Relaxed surfaces of ScN6Hf6Pb2 (P-3m1)

Miller indices refer to the conventional cell with roughly a = 3.2 Å, c = 23.4 Å. A slab's termination, or an adsorbate's site, needn't be the most stable one. Unless it was free, the lattice is the bulk crystal's, which may come from another functional.

A (0001) slab (6 Hf, 6 N, 2 Pb and 1 Sc atoms), relaxed in r2SCAN:
15
Lattice="3.223 0 0 -1.6115 2.7912 0 0 0 35.824" pbc="T T F"
Pb 1.611 0.93 7.511
Hf 0 0 10.166
N 0 1.861 11.437
Hf 1.611 0.93 12.689
N 0 0 14.024
Hf 0 1.861 15.349
N 1.611 0.93 16.58
Sc 0 0 17.912
N 0 1.861 19.244
Hf 1.611 0.93 20.475
N 0 0 21.8
Hf 0 1.861 23.135
N 1.611 0.93 24.387
Hf 0 0 25.658
Pb 0 1.861 28.313
